Relaxed structures: Si0.25Ge0.75/Si0.5Ge0.375Sn0.125 on Ge(001)

Each layer is strained to the substrate's lattice, and an alloy is one quasirandom cell.

A superlattice of the two layers (Ge57Si32Sn7), relaxed in r2SCAN:
96
Lattice="7.9903 0 0 0 7.9903 0 0 0 33.5574" pbc="T T T"
Ge 0.017 0.01 0.671
Ge 7.973 3.967 0.702
Ge 3.995 0.104 0.786
Ge 4.024 3.88 0.813
Ge 1.98 0.056 2.146
Ge 1.976 3.93 2.132
Ge 6.023 7.975 2.147
Ge 6.026 3.999 2.18
Ge 1.994 5.983 3.47
Si 6.004 5.988 3.516
Ge 1.986 2 3.614
Ge 6.007 1.993 3.575
Si 4.006 2.024 4.919
Ge 4.014 5.962 4.865
Ge 7.977 5.987 4.899
Ge 7.98 1.997 5.016
Ge 4.005 0.013 6.24
Si 0.016 4.022 6.309
Si 3.98 3.981 6.258
Si 7.983 7.959 6.291
Si 2.007 4.005 7.598
Ge 5.982 4.032 7.631
Ge 1.982 7.979 7.619
Ge 6.01 7.954 7.655
Ge 1.99 2.027 8.981
Ge 5.998 2.003 9.013
Ge 2.026 5.963 9.003
Si 5.965 5.988 9.032
Ge 0.004 2.007 10.416
Ge 3.988 2.001 10.393
Si 4.015 5.993 10.357
Ge 7.967 5.988 10.377
Ge 3.993 4.043 11.747
Ge 7.988 4.011 11.806
Ge 3.998 7.947 11.751
Ge 7.982 7.981 11.807
Ge 2.015 4.027 13.181
Ge 5.969 4.032 13.173
Ge 2.017 7.968 13.18
Ge 5.966 7.964 13.213
Ge 2.051 2.003 14.545
Ge 5.934 2.031 14.569
Ge 2.003 5.998 14.631
Si 5.976 5.971 14.57
Ge 0.009 2.021 15.873
Si 3.978 2.043 15.976
Ge 4.048 5.958 16.007
Ge 7.927 5.982 15.966
Ge 4.084 0.055 17.319
Ge 7.893 0.056 17.28
Ge 0.002 3.95 17.351
Si 3.976 3.956 17.382
Si 6.008 0.157 18.71
Ge 5.971 3.852 18.718
Ge 1.997 3.988 18.799
Sn 1.974 7.98 18.814
Sn 6.091 6.028 20.098
Si 6.013 1.975 20.206
Si 1.878 5.887 20.242
Ge 1.987 2.08 20.325
Si 7.945 2.009 21.605
Ge 4.054 2.005 21.669
Si 0.069 5.977 21.696
Sn 3.917 5.99 21.714
Si 0.013 0.031 22.965
Si 7.954 3.963 22.959
Si 3.994 0.1 23.135
Si 4.04 3.9 23.125
Ge 1.956 3.947 24.35
Si 6.039 0.007 24.359
Si 1.961 0.051 24.355
Si 6.043 3.995 24.357
Si 6.106 5.981 25.636
Ge 6.038 2.019 25.739
Ge 1.89 6.025 25.687
Ge 1.952 1.969 25.783
Ge 3.994 2.034 27.149
Si 7.985 2.004 27.116
Si 7.938 5.988 27.097
Sn 4.047 5.968 27.152
Ge 7.892 0.025 28.428
Ge 0.002 3.968 28.476
Ge 4.102 0.11 28.61
Si 3.977 3.895 28.648
Si 6.056 0.148 29.937
Ge 6.009 3.85 29.916
Ge 1.963 3.971 29.994
Sn 1.944 7.979 30.021
Sn 6.098 6.012 31.321
Si 6.061 1.98 31.414
Si 1.865 5.874 31.437
Ge 1.954 2.076 31.539
Ge 4.063 2.007 32.824
Si 7.948 2.01 32.857
Si 0.077 5.96 32.912
Sn 3.904 5.972 32.909
